Relaxed structures: F-43m ErNiSb(110) on P3121 Te(10-10)

1 cell of ErNiSb(110) on 1 of Te(10-10), with [1-10] along [1-210]; the film is strained by +1.0% and −4.8% in the plane and +1.1% along its normal. The learned potential PET-MAD placed the film on the substrate, for up to three pairs of terminations. DFT then relaxed up to 6 Å on each side of the interface, with the rest of the substrate held and the rest of the film rigid, and the same atoms of each slab alone.

The interface (10 Er, 10 Ni, 10 Sb and 18 Te atoms), relaxed in r2SCAN+rVV10:
48
Lattice="4.4666 0 0 0 5.9503 0 0 0 57.6" pbc="T T F"
Te 2.749 5.838 6.783
Te 1.069 1.902 7.696
Te 2.817 3.876 8.808
Te 0.573 5.936 10.704
Te 3.282 1.983 11.717
Te 0.592 3.967 12.743
Te 2.826 0 14.559
Te 1.048 1.983 15.585
Te 2.826 3.967 16.611
Te 0.592 0 18.427
Te 3.282 1.983 19.453
Te 0.592 3.967 20.479
Te 2.826 0 22.295
Te 1.048 1.983 23.321
Te 2.859 3.959 24.392
Te 0.588 0.007 26.006
Te 3.132 1.743 27.068
Te 0.55 3.735 28.236
Er 2.692 2.83 30.286
Ni 0.404 4.468 30.558
Sb 2.618 5.849 30.652
Ni 2.633 1.539 32.745
Sb 0.412 2.988 32.701
Er 0.395 0.027 32.781
Sb 2.636 0.038 34.992
Er 2.64 3.014 34.957
Ni 0.407 4.482 34.983
Er 0.406 0.032 37.202
Ni 2.639 1.519 37.202
Sb 0.406 3.007 37.202
Sb 2.639 0.032 39.436
Er 2.639 3.007 39.436
Ni 0.406 4.495 39.436
Er 0.406 0.032 41.67
Ni 2.639 1.519 41.67
Sb 0.406 3.007 41.67
Sb 2.639 0.032 43.904
Er 2.639 3.007 43.904
Ni 0.406 4.495 43.904
Er 0.406 0.032 46.138
Ni 2.639 1.519 46.138
Sb 0.406 3.007 46.138
Sb 2.636 0.029 48.414
Er 2.639 3.009 48.391
Ni 0.406 4.523 48.398
Ni 2.636 1.625 50.517
Sb 0.406 2.977 50.739
Er 0.401 5.949 50.68

The strained slab of F-43m ErNiSb(110) alone (10 Er, 10 Ni and 10 Sb atoms), relaxed in r2SCAN+rVV10:
30
Lattice="4.4666 0 0 0 5.9503 0 0 0 33.6" pbc="T T F"
Sb 2.673 0.024 6.638
Er 2.673 2.995 6.818
Ni 0.44 4.527 6.943
Ni 2.673 1.537 9.014
Sb 0.44 2.957 8.995
Er 0.44 5.94 8.984
Sb 2.674 0.004 11.23
Er 2.674 2.982 11.232
Ni 0.44 4.457 11.235
Ni 2.674 1.484 13.46
Sb 0.44 2.971 13.46
Er 0.44 5.946 13.46
Er 2.674 2.971 15.694
Ni 0.44 4.459 15.694
Sb 2.674 5.946 15.694
Ni 2.674 1.484 17.928
Sb 0.44 2.971 17.928
Er 0.44 5.946 17.928
Er 2.674 2.971 20.162
Ni 0.44 4.459 20.162
Sb 2.674 5.946 20.162
Ni 2.674 1.484 22.396
Sb 0.44 2.971 22.396
Er 0.44 5.946 22.396
Er 2.674 2.973 24.649
Ni 0.441 4.487 24.656
Sb 2.671 5.944 24.672
Ni 2.671 1.59 26.775
Er 0.436 5.913 26.939
Sb 0.44 2.942 26.997
